Relaxed structures from a DFT study of the reaction RuCp2 → Ru(C5H5)* + C5H5* (dissociative adsorption) on Ru(0001), with a quarter layer of O in hcp hollows (2×2)

They can include metastable forms and reference structures, such as a clean host or a free molecule. Learned potentials proposed many of the starting structures, and made any amorphous part.

A slab (O4Ru64), relaxed in r2SCAN+rVV10 with the first 32 atoms held:
68
Lattice="10.788 0 0 -5.394 9.3427 0 0 0 27.5" pbc="T T F"
Ru 0 1.557 6
Ru 2.697 1.557 6
Ru 5.394 1.557 6
Ru 8.091 1.557 6
Ru -1.348 3.893 6
Ru 1.349 3.893 6
Ru 4.046 3.893 6
Ru 6.743 3.893 6
Ru -2.697 6.229 6
Ru 0 6.229 6
Ru 2.697 6.229 6
Ru 5.394 6.229 6
Ru -4.045 8.564 6
Ru -1.348 8.564 6
Ru 1.349 8.564 6
Ru 4.046 8.564 6
Ru 1.349 0.779 8.126
Ru 4.045 0.779 8.126
Ru 6.743 0.779 8.126
Ru 9.44 0.779 8.126
Ru 0 3.114 8.126
Ru 2.697 3.114 8.126
Ru 5.394 3.114 8.126
Ru 8.091 3.114 8.126
Ru -1.348 5.45 8.126
Ru 1.349 5.45 8.126
Ru 4.046 5.45 8.126
Ru 6.743 5.45 8.126
Ru -2.697 7.786 8.126
Ru 0 7.786 8.126
Ru 2.697 7.786 8.126
Ru 5.394 7.786 8.126
Ru -0.005 1.56 10.218
Ru 5.389 1.56 10.218
Ru -2.702 6.232 10.218
Ru 2.692 6.231 10.218
Ru 2.693 1.528 10.278
Ru 8.088 1.529 10.279
Ru -1.326 3.911 10.278
Ru 1.321 3.908 10.278
Ru 4.068 3.91 10.278
Ru 6.715 3.909 10.278
Ru -0.004 6.2 10.278
Ru 5.39 6.2 10.278
Ru -4.022 8.581 10.278
Ru -1.376 8.58 10.278
Ru 1.372 8.582 10.278
Ru 4.018 8.58 10.278
Ru 2.694 3.116 12.275
Ru 8.088 3.116 12.275
Ru -0.003 7.787 12.274
Ru 5.391 7.787 12.274
Ru 1.424 0.735 12.371
Ru 3.963 0.735 12.372
Ru 6.819 0.735 12.372
Ru 9.357 0.734 12.372
Ru -0.003 3.208 12.372
Ru 5.391 3.209 12.372
Ru -1.273 5.406 12.372
Ru 1.265 5.405 12.372
Ru 4.121 5.407 12.372
Ru 6.66 5.406 12.372
Ru -2.7 7.88 12.372
Ru 2.694 7.879 12.372
O -0.004 1.559 13.499
O 5.39 1.56 13.499
O -2.7 6.231 13.499
O 2.693 6.231 13.499

A slab (C10H10O4Ru65), relaxed in r2SCAN+rVV10 with the first 32 atoms held:
89
Lattice="10.788 0 0 -5.394 9.3427 0 0 0 27.5" pbc="T T F"
Ru 0 1.557 6
Ru 2.697 1.557 6
Ru 5.394 1.557 6
Ru 8.091 1.557 6
Ru -1.348 3.893 6
Ru 1.349 3.893 6
Ru 4.046 3.893 6
Ru 6.743 3.893 6
Ru -2.697 6.229 6
Ru 0 6.229 6
Ru 2.697 6.229 6
Ru 5.394 6.229 6
Ru -4.045 8.564 6
Ru -1.348 8.564 6
Ru 1.349 8.564 6
Ru 4.046 8.564 6
Ru 1.349 0.779 8.126
Ru 4.045 0.779 8.126
Ru 6.743 0.779 8.126
Ru 9.44 0.779 8.126
Ru 0 3.114 8.126
Ru 2.697 3.114 8.126
Ru 5.394 3.114 8.126
Ru 8.091 3.114 8.126
Ru -1.348 5.45 8.126
Ru 1.349 5.45 8.126
Ru 4.046 5.45 8.126
Ru 6.743 5.45 8.126
Ru -2.697 7.786 8.126
Ru 0 7.786 8.126
Ru 2.697 7.786 8.126
Ru 5.394 7.786 8.126
Ru -0.003 1.56 10.214
Ru 5.387 1.563 10.227
Ru -2.7 6.237 10.226
Ru 2.693 6.224 10.218
Ru 5.386 6.214 10.244
Ru 2.695 1.532 10.27
Ru 8.083 1.542 10.28
Ru -1.331 3.903 10.273
Ru 1.325 3.909 10.273
Ru 4.068 3.895 10.277
Ru 6.723 3.913 10.29
Ru 0.002 6.201 10.274
Ru -4.03 8.574 10.26
Ru -1.368 8.578 10.273
Ru 1.366 8.575 10.273
Ru 4.025 8.574 10.265
Ru 1.422 0.745 12.35
Ru 9.363 0.729 12.336
Ru 2.693 3.111 12.275
Ru 8.074 3.145 12.33
Ru 0.008 3.208 12.348
Ru 4.088 5.407 12.342
Ru -0.005 7.782 12.276
Ru 5.408 7.763 12.309
Ru 3.953 0.723 12.362
Ru 6.809 0.72 12.352
Ru 5.392 3.219 12.41
Ru -1.255 5.401 12.367
Ru 1.268 5.402 12.374
Ru 6.659 5.42 12.354
Ru -2.689 7.885 12.376
Ru 2.684 7.88 12.357
O 5.367 1.522 13.488
O -0.016 1.572 13.489
O 2.685 6.241 13.51
O -2.663 6.178 13.565
H 8.577 1.949 14.336
C 5.445 7.635 14.494
H 4.43 8.042 14.596
H 1.252 0.185 14.819
Ru 7.306 4.717 14.845
C 8.23 2.708 15.03
C -4.276 8.479 15.048
C 5.574 6.348 15.233
H 6.098 2.105 15.396
H -0.708 3.9 15.422
H 4.722 5.696 15.367
C 6.937 2.728 15.661
C -1.728 3.665 15.693
C -3.558 7.795 15.98
C 6.62 6.502 16.169
H -2.706 8.168 16.533
C 6.993 3.675 16.71
C 8.315 4.244 16.747
H 6.653 6.011 17.128
H 6.176 3.91 17.376
H -2.112 4.994 17.432

A slab (C10H10O4Ru65), relaxed in r2SCAN+rVV10 with the first 32 atoms held:
89
Lattice="10.788 0 0 -5.394 9.3427 0 0 0 27.5" pbc="T T F"
Ru 0 1.557 6
Ru 2.697 1.557 6
Ru 5.394 1.557 6
Ru 8.091 1.557 6
Ru -1.348 3.893 6
Ru 1.349 3.893 6
Ru 4.046 3.893 6
Ru 6.743 3.893 6
Ru -2.697 6.229 6
Ru 0 6.229 6
Ru 2.697 6.229 6
Ru 5.394 6.229 6
Ru -4.045 8.564 6
Ru -1.348 8.564 6
Ru 1.349 8.564 6
Ru 4.046 8.564 6
Ru 1.349 0.779 8.126
Ru 4.045 0.779 8.126
Ru 6.743 0.779 8.126
Ru 9.44 0.779 8.126
Ru 0 3.114 8.126
Ru 2.697 3.114 8.126
Ru 5.394 3.114 8.126
Ru 8.091 3.114 8.126
Ru -1.348 5.45 8.126
Ru 1.349 5.45 8.126
Ru 4.046 5.45 8.126
Ru 6.743 5.45 8.126
Ru -2.697 7.786 8.126
Ru 0 7.786 8.126
Ru 2.697 7.786 8.126
Ru 5.394 7.786 8.126
Ru 0.001 1.564 10.218
Ru 5.388 1.561 10.213
Ru -1.335 3.898 10.244
Ru -2.708 6.229 10.225
Ru 2.69 6.227 10.227
Ru 2.691 1.531 10.273
Ru 8.091 1.54 10.266
Ru 1.334 3.915 10.277
Ru 4.065 3.909 10.27
Ru 6.724 3.906 10.26
Ru -0.01 6.205 10.289
Ru 5.389 6.208 10.273
Ru -4.026 8.585 10.273
Ru -1.367 8.578 10.273
Ru 1.363 8.569 10.28
Ru 4.026 8.579 10.273
Ru 3.957 0.743 12.349
Ru 6.819 0.743 12.335
Ru 2.699 3.117 12.275
Ru 8.099 3.145 12.31
Ru 0.013 3.177 12.342
Ru -0.022 7.761 12.33
Ru 5.397 7.787 12.275
Ru 1.426 0.738 12.374
Ru 9.361 0.726 12.357
Ru 5.383 3.199 12.35
Ru -1.285 5.398 12.353
Ru 1.255 5.401 12.411
Ru 4.135 5.403 12.362
Ru 6.648 5.412 12.376
Ru -2.705 7.895 12.366
Ru 2.711 7.879 12.352
O -0.008 1.547 13.51
O 5.384 1.541 13.489
O 2.737 6.231 13.488
O -2.674 6.288 13.566
H 0.76 8.802 14.341
C 8.198 3.232 14.495
H 8.353 2.149 14.596
H 5.959 3.326 14.824
Ru -0.994 6.312 14.842
C 0.279 8.119 15.033
C 6.935 3.734 15.052
C -1.539 3.988 15.231
H -0.546 3.58 15.36
H 1.872 6.579 15.396
H -1.683 9.115 15.425
C 0.912 6.99 15.661
C -0.967 8.352 15.696
C 7.17 4.698 15.982
C -2.193 4.817 16.168
H 6.422 5.25 16.535
C 0.064 6.558 16.709
C -1.093 7.414 16.747
H -1.782 5.091 17.125
H 0.272 5.731 17.371
H -1.924 7.347 17.432

A slab (C10H10O4Ru65), relaxed in r2SCAN+rVV10 with the first 32 atoms held:
89
Lattice="10.788 0 0 -5.394 9.3427 0 0 0 27.5" pbc="T T F"
Ru 0 1.557 6
Ru 2.697 1.557 6
Ru 5.394 1.557 6
Ru 8.091 1.557 6
Ru -1.348 3.893 6
Ru 1.349 3.893 6
Ru 4.046 3.893 6
Ru 6.743 3.893 6
Ru -2.697 6.229 6
Ru 0 6.229 6
Ru 2.697 6.229 6
Ru 5.394 6.229 6
Ru -4.045 8.564 6
Ru -1.348 8.564 6
Ru 1.349 8.564 6
Ru 4.046 8.564 6
Ru 1.349 0.779 8.126
Ru 4.045 0.779 8.126
Ru 6.743 0.779 8.126
Ru 9.44 0.779 8.126
Ru 0 3.114 8.126
Ru 2.697 3.114 8.126
Ru 5.394 3.114 8.126
Ru 8.091 3.114 8.126
Ru -1.348 5.45 8.126
Ru 1.349 5.45 8.126
Ru 4.046 5.45 8.126
Ru 6.743 5.45 8.126
Ru -2.697 7.786 8.126
Ru 0 7.786 8.126
Ru 2.697 7.786 8.126
Ru 5.394 7.786 8.126
Ru 0.002 1.558 10.225
Ru 5.384 1.558 10.228
Ru -2.698 6.217 10.21
Ru 2.69 6.231 10.217
Ru -1.343 8.584 10.245
Ru 2.68 1.538 10.281
Ru 8.086 1.537 10.277
Ru -1.332 3.91 10.277
Ru 1.324 3.907 10.279
Ru 4.062 3.908 10.276
Ru 6.717 3.906 10.268
Ru 0.001 6.211 10.272
Ru 5.384 6.205 10.267
Ru -4.046 8.595 10.25
Ru 1.368 8.577 10.279
Ru 4.03 8.578 10.279
Ru -2.712 7.835 12.247
Ru 2.686 3.113 12.282
Ru 8.086 3.119 12.277
Ru -0.023 7.783 12.332
Ru 5.427 7.772 12.31
Ru 1.424 0.698 12.443
Ru 6.838 0.739 12.37
Ru 9.361 0.743 12.364
Ru 3.999 0.757 12.361
Ru -0.008 3.219 12.37
Ru 5.394 3.229 12.359
Ru -1.282 5.396 12.361
Ru 1.272 5.403 12.367
Ru 4.11 5.4 12.358
Ru 6.652 5.404 12.363
Ru 2.706 7.873 12.357
O -0.032 1.612 13.508
O 5.442 1.618 13.479
O 2.691 6.225 13.515
O -2.773 6.275 13.584
H -2.305 9.175 14.178
H -0.649 6.679 14.548
C -0.453 7.753 14.542
Ru -3.673 7.939 14.665
H 4.17 7.245 14.837
C -1.544 8.684 14.916
H 1.622 7.651 15.343
C 0.687 8.193 15.301
H 10.375 0.447 15.359
C 5.047 7.545 15.389
C 5.451 8.883 15.708
C 4.4 0.294 15.785
H 5.987 5.588 15.896
C 5.976 6.662 16.017
C 0.362 9.335 16.018
H 3.893 1.191 16.117
H 6.431 0.572 16.632
C -4.194 8.812 16.559
C -3.868 7.429 16.764
H 1.728 0.313 16.971
H -3.045 7.043 17.344

A slab (C10H10O4Ru65), relaxed in r2SCAN+rVV10 with the first 32 atoms held:
89
Lattice="10.788 0 0 -5.394 9.3427 0 0 0 27.5" pbc="T T F"
Ru 0 1.557 6
Ru 2.697 1.557 6
Ru 5.394 1.557 6
Ru 8.091 1.557 6
Ru -1.348 3.893 6
Ru 1.348 3.893 6
Ru 4.045 3.893 6
Ru 6.743 3.893 6
Ru -2.697 6.228 6
Ru 0 6.228 6
Ru 2.697 6.228 6
Ru 5.394 6.228 6
Ru -4.045 8.564 6
Ru -1.348 8.564 6
Ru 1.348 8.564 6
Ru 4.045 8.564 6
Ru 1.348 0.779 8.126
Ru 4.045 0.779 8.126
Ru 6.743 0.779 8.126
Ru 9.44 0.779 8.126
Ru 0 3.114 8.126
Ru 2.697 3.114 8.126
Ru 5.394 3.114 8.126
Ru 8.091 3.114 8.126
Ru -1.348 5.45 8.126
Ru 1.348 5.45 8.126
Ru 4.045 5.45 8.126
Ru 6.743 5.45 8.126
Ru -2.697 7.786 8.126
Ru 0 7.786 8.126
Ru 2.697 7.786 8.126
Ru 5.394 7.786 8.126
Ru -0.005 1.56 10.218
Ru 5.388 1.561 10.216
Ru -2.703 6.232 10.221
Ru 2.693 6.232 10.217
Ru 2.696 1.531 10.276
Ru 8.087 1.53 10.277
Ru -1.325 3.91 10.275
Ru 1.322 3.908 10.275
Ru 4.068 3.907 10.276
Ru 6.717 3.909 10.28
Ru -0.003 6.2 10.275
Ru 5.394 6.204 10.277
Ru -4.024 8.577 10.277
Ru -1.375 8.579 10.28
Ru 1.37 8.582 10.277
Ru 4.018 8.58 10.277
Ru 2.693 3.117 12.272
Ru 8.089 3.114 12.274
Ru -0.001 7.788 12.274
Ru 5.396 7.785 12.324
Ru 1.427 0.75 12.356
Ru 3.963 0.736 12.372
Ru 6.814 0.738 12.372
Ru 9.348 0.751 12.365
Ru -0.002 3.209 12.371
Ru 5.39 3.208 12.372
Ru -1.269 5.404 12.369
Ru 1.265 5.405 12.371
Ru 4.11 5.397 12.356
Ru 6.665 5.394 12.37
Ru -2.687 7.881 12.37
Ru 2.675 7.879 12.365
O -0.008 1.562 13.507
O 5.389 1.56 13.51
O -2.693 6.226 13.493
O 2.688 6.234 13.507
H 4.684 8.205 14.095
C 5.517 7.717 14.692
H 1.429 0.149 15.166
H 4.602 5.712 15.169
C 5.286 6.502 15.441
C -4.322 8.511 15.44
H 7.774 0.263 15.558
C 2.826 9.322 16.502
C 6.129 6.53 16.585
C -3.936 7.762 16.584
Ru 4.696 8.2 16.644
H 1.926 7.312 16.891
H 9.56 1.712 16.956
C 9.173 0.745 17.239
C 2.59 8.102 17.205
H 6.206 5.752 17.328
H -3.218 8.074 17.326
C 3.397 8.114 18.385
C 4.132 9.341 18.406
H 3.442 7.335 19.13
H 10.222 0.308 19.17

A slab (C10H10O4Ru65), relaxed in r2SCAN+rVV10 with the first 32 atoms held:
89
Lattice="10.788 0 0 -5.394 9.3427 0 0 0 27.5" pbc="T T F"
Ru 0 1.557 6
Ru 2.697 1.557 6
Ru 5.394 1.557 6
Ru 8.091 1.557 6
Ru -1.348 3.893 6
Ru 1.349 3.893 6
Ru 4.046 3.893 6
Ru 6.743 3.893 6
Ru -2.697 6.229 6
Ru 0 6.229 6
Ru 2.697 6.229 6
Ru 5.394 6.229 6
Ru -4.045 8.564 6
Ru -1.348 8.564 6
Ru 1.349 8.564 6
Ru 4.046 8.564 6
Ru 1.349 0.779 8.126
Ru 4.045 0.779 8.126
Ru 6.743 0.779 8.126
Ru 9.44 0.779 8.126
Ru 0 3.114 8.126
Ru 2.697 3.114 8.126
Ru 5.394 3.114 8.126
Ru 8.091 3.114 8.126
Ru -1.348 5.45 8.126
Ru 1.349 5.45 8.126
Ru 4.046 5.45 8.126
Ru 6.743 5.45 8.126
Ru -2.697 7.786 8.126
Ru 0 7.786 8.126
Ru 2.697 7.786 8.126
Ru 5.394 7.786 8.126
Ru 0.001 1.561 10.22
Ru 5.389 1.565 10.224
Ru -1.325 3.898 10.25
Ru -2.711 6.217 10.238
Ru 2.695 6.227 10.237
Ru -4.045 8.585 10.25
Ru 1.375 8.592 10.233
Ru 2.698 1.529 10.281
Ru 8.09 1.534 10.271
Ru 1.326 3.901 10.273
Ru 4.053 3.914 10.275
Ru 6.725 3.902 10.253
Ru -0.012 6.202 10.262
Ru 5.38 6.206 10.277
Ru -1.369 8.581 10.263
Ru 4.027 8.577 10.274
Ru 2.698 3.114 12.281
Ru 8.095 3.122 12.261
Ru 5.399 3.171 12.332
Ru -0.006 7.784 12.279
Ru 5.404 7.772 12.323
Ru -2.695 7.88 12.338
Ru 2.67 7.894 12.339
Ru 3.958 0.729 12.396
Ru 6.817 0.741 12.36
Ru 9.358 0.741 12.363
Ru 1.416 0.751 12.359
Ru 0.001 3.189 12.363
Ru -1.265 5.398 12.386
Ru 1.247 5.388 12.354
Ru 6.68 5.376 12.367
Ru 4.131 5.396 12.474
O 2.584 6.272 13.447
O -0.013 1.544 13.521
O 5.392 1.574 13.512
O -2.597 6.292 13.598
H 6.389 5.231 14.546
C 5.52 5.897 14.53
Ru -1.112 7.309 14.47
C 5.623 7.361 14.548
H -4.2 7.859 14.614
H 1.527 8.328 15.219
C 4.388 5.543 15.309
C 4.526 7.815 15.34
H 4.067 4.531 15.515
H 4.794 0.574 15.615
H 4.322 8.856 15.557
C 0.586 8.029 15.655
C 3.802 6.721 15.802
C -0.544 8.869 15.869
H 0.862 5.831 16.003
C 0.239 6.709 16.084
H 2.918 6.766 16.419
C -1.584 8.077 16.461
C -1.09 6.746 16.601
H -2.564 8.43 16.746
H -1.643 5.896 16.972

A slab (C10H10O4Ru65), relaxed in r2SCAN+rVV10 with the first 32 atoms held:
89
Lattice="10.788 0 0 -5.394 9.3427 0 0 0 27.5" pbc="T T F"
Ru 0 1.557 6
Ru 2.697 1.557 6
Ru 5.394 1.557 6
Ru 8.091 1.557 6
Ru -1.348 3.893 6
Ru 1.349 3.893 6
Ru 4.046 3.893 6
Ru 6.743 3.893 6
Ru -2.697 6.229 6
Ru 0 6.229 6
Ru 2.697 6.229 6
Ru 5.394 6.229 6
Ru -4.045 8.564 6
Ru -1.348 8.564 6
Ru 1.349 8.564 6
Ru 4.046 8.564 6
Ru 1.349 0.779 8.126
Ru 4.045 0.779 8.126
Ru 6.743 0.779 8.126
Ru 9.44 0.779 8.126
Ru 0 3.114 8.126
Ru 2.697 3.114 8.126
Ru 5.394 3.114 8.126
Ru 8.091 3.114 8.126
Ru -1.348 5.45 8.126
Ru 1.349 5.45 8.126
Ru 4.046 5.45 8.126
Ru 6.743 5.45 8.126
Ru -2.697 7.786 8.126
Ru 0 7.786 8.126
Ru 2.697 7.786 8.126
Ru 5.394 7.786 8.126
Ru 8.081 1.521 10.234
Ru 0 1.56 10.237
Ru 5.385 1.557 10.224
Ru -2.694 6.246 10.237
Ru 0.008 6.206 10.248
Ru 2.695 6.226 10.219
Ru 5.376 6.217 10.25
Ru 2.683 1.539 10.276
Ru -1.332 3.916 10.262
Ru 1.33 3.908 10.273
Ru 4.069 3.906 10.281
Ru 6.718 3.903 10.264
Ru -4.034 8.588 10.277
Ru -1.366 8.575 10.254
Ru 1.368 8.577 10.271
Ru 4.025 8.575 10.273
Ru 3.997 0.744 12.335
Ru 9.334 0.748 12.341
Ru 2.696 3.112 12.282
Ru 8.089 3.122 12.279
Ru 6.663 5.401 12.339
Ru -0.004 7.778 12.26
Ru 5.41 7.782 12.321
Ru 6.813 0.734 12.36
Ru 0.002 3.234 12.355
Ru 5.392 3.215 12.394
Ru -1.261 5.406 12.384
Ru 1.285 5.412 12.363
Ru 4.103 5.405 12.359
Ru -2.665 7.875 12.363
Ru 2.688 7.875 12.362
Ru 1.437 0.728 12.476
O -0.091 1.634 13.45
O 5.38 1.553 13.512
O 2.702 6.246 13.521
O -2.699 6.119 13.597
Ru 7.966 4.326 14.472
C 5.862 7.777 14.538
H 5.939 6.695 14.614
H -2.707 8.226 14.568
C -3.726 8.623 14.559
H 8.281 1.505 15.201
C 4.887 8.473 15.319
C 1.37 0.417 15.35
H 3.887 8.105 15.511
H 2.065 1.214 15.578
C 8.132 2.478 15.644
H 5.911 2.672 15.668
C 0.047 0.307 15.81
C 6.875 3.1 15.895
H -0.568 3.237 15.926
C -1.63 3.391 16.042
H -0.461 1.029 16.43
C 7.12 4.385 16.485
C -2.254 4.556 16.58
H 6.367 5.095 16.793
H -1.739 5.433 16.943

A slab (C10H10O4Ru65), relaxed in r2SCAN+rVV10 with the first 32 atoms held:
89
Lattice="10.788 0 0 -5.394 9.3427 0 0 0 27.5" pbc="T T F"
Ru 0 1.557 6
Ru 2.697 1.557 6
Ru 5.394 1.557 6
Ru 8.091 1.557 6
Ru -1.348 3.893 6
Ru 1.349 3.893 6
Ru 4.046 3.893 6
Ru 6.743 3.893 6
Ru -2.697 6.229 6
Ru 0 6.229 6
Ru 2.697 6.229 6
Ru 5.394 6.229 6
Ru -4.045 8.564 6
Ru -1.348 8.564 6
Ru 1.349 8.564 6
Ru 4.046 8.564 6
Ru 1.349 0.779 8.126
Ru 4.045 0.779 8.126
Ru 6.743 0.779 8.126
Ru 9.44 0.779 8.126
Ru 0 3.114 8.126
Ru 2.697 3.114 8.126
Ru 5.394 3.114 8.126
Ru 8.091 3.114 8.126
Ru -1.348 5.45 8.126
Ru 1.349 5.45 8.126
Ru 4.046 5.45 8.126
Ru 6.743 5.45 8.126
Ru -2.697 7.786 8.126
Ru 0 7.786 8.126
Ru 2.697 7.786 8.126
Ru 5.394 7.786 8.126
Ru 5.399 1.549 10.224
Ru -0.008 1.558 10.235
Ru -1.338 3.901 10.236
Ru -2.711 6.227 10.222
Ru 2.688 6.236 10.236
Ru -4.034 8.583 10.247
Ru 1.374 8.576 10.234
Ru 2.706 1.532 10.272
Ru 8.102 1.537 10.273
Ru 1.322 3.913 10.26
Ru 4.068 3.899 10.266
Ru 6.716 3.906 10.267
Ru -0.014 6.207 10.263
Ru 5.395 6.213 10.272
Ru -1.377 8.573 10.269
Ru 4.027 8.584 10.29
Ru 1.448 0.746 12.34
Ru 6.774 0.752 12.323
Ru 2.693 3.116 12.266
Ru 8.089 3.127 12.264
Ru -0.003 3.235 12.328
Ru 4.132 5.376 12.338
Ru -0.029 7.775 12.288
Ru 5.391 7.791 12.327
Ru 3.964 0.73 12.389
Ru 5.4 3.201 12.368
Ru -1.294 5.405 12.392
Ru 1.249 5.39 12.36
Ru 6.661 5.393 12.358
Ru -2.704 7.863 12.375
Ru 2.664 7.853 12.392
Ru 9.342 0.74 12.48
O 0.105 1.658 13.442
O 5.386 1.576 13.52
O 2.698 6.112 13.476
O -2.711 6.245 13.631
Ru -1.121 7.148 14.496
C 4.913 7.811 14.55
H 2.68 8.149 14.518
C 3.679 8.6 14.474
H 4.889 6.73 14.651
C 9.297 0.466 15.192
C -4.958 8.604 15.306
H 0.793 9.212 15.271
H 8.558 1.237 15.366
H 1.519 6.594 15.522
H -3.941 8.308 15.526
C -0.177 0.446 15.695
C 0.204 8.409 15.687
C 0.58 7.038 15.82
H 3.696 0.125 16.204
H 0.294 1.254 16.235
C -1.126 8.552 16.194
C -0.517 6.335 16.424
H -0.541 5.282 16.659
C -1.556 7.281 16.666
H -2.533 7.055 17.068

A slab (C10H10O4Ru65), relaxed in r2SCAN+rVV10 with the first 32 atoms held:
89
Lattice="10.788 0 0 -5.394 9.3427 0 0 0 27.5" pbc="T T F"
Ru 0 1.557 6
Ru 2.697 1.557 6
Ru 5.394 1.557 6
Ru 8.091 1.557 6
Ru -1.348 3.893 6
Ru 1.348 3.893 6
Ru 4.045 3.893 6
Ru 6.743 3.893 6
Ru -2.697 6.228 6
Ru 0 6.228 6
Ru 2.697 6.228 6
Ru 5.394 6.228 6
Ru -4.045 8.564 6
Ru -1.348 8.564 6
Ru 1.348 8.564 6
Ru 4.045 8.564 6
Ru 1.348 0.779 8.126
Ru 4.045 0.779 8.126
Ru 6.743 0.779 8.126
Ru 9.44 0.779 8.126
Ru 0 3.114 8.126
Ru 2.697 3.114 8.126
Ru 5.394 3.114 8.126
Ru 8.091 3.114 8.126
Ru -1.348 5.45 8.126
Ru 1.348 5.45 8.126
Ru 4.045 5.45 8.126
Ru 6.743 5.45 8.126
Ru -2.697 7.786 8.126
Ru 0 7.786 8.126
Ru 2.697 7.786 8.126
Ru 5.394 7.786 8.126
Ru 0.005 1.565 10.224
Ru 5.385 1.551 10.203
Ru 0.006 6.201 10.237
Ru 2.685 6.224 10.22
Ru 5.384 6.23 10.212
Ru -1.363 8.586 10.229
Ru 2.696 1.543 10.267
Ru 8.087 1.554 10.288
Ru -1.337 3.896 10.262
Ru 1.329 3.906 10.267
Ru 4.073 3.914 10.301
Ru 6.717 3.896 10.272
Ru -2.696 6.226 10.254
Ru -4.039 8.585 10.262
Ru 1.359 8.577 10.27
Ru 4.033 8.581 10.285
Ru 1.395 0.761 12.346
Ru 3.959 0.766 12.338
Ru 2.697 3.128 12.288
Ru 8.069 3.171 12.295
Ru 6.739 5.419 12.343
Ru -0.026 7.778 12.274
Ru 5.417 7.805 12.292
Ru 6.834 0.739 12.354
Ru 9.36 0.735 12.373
Ru 0.011 3.187 12.354
Ru 5.388 3.165 12.397
Ru -1.344 5.441 12.374
Ru 1.306 5.394 12.356
Ru 4.053 5.402 12.448
Ru -2.685 7.833 12.366
Ru 2.684 7.889 12.366
O 5.4 1.47 13.486
O -0.019 1.562 13.522
O 2.614 6.31 13.552
O 5.453 6.271 13.68
C -0.268 7.723 14.433
C -1.773 5.916 14.517
C -0.393 6.277 14.48
C -2.55 7.163 14.516
C -1.63 8.245 14.487
Ru 5.465 4.542 14.643
H 0.414 5.621 14.781
H -1.874 9.254 14.797
H -2.15 4.994 14.938
H -3.563 7.232 14.891
H 0.577 8.245 14.865
H 5.486 1.782 15.66
C 5.427 2.797 16.014
H 3.234 3.225 15.95
C 4.239 3.568 16.146
H 7.572 3.323 16.31
C 6.536 3.627 16.332
C 4.609 4.882 16.586
C 6.037 4.915 16.705
H 3.932 5.701 16.776
H 6.634 5.761 17.011
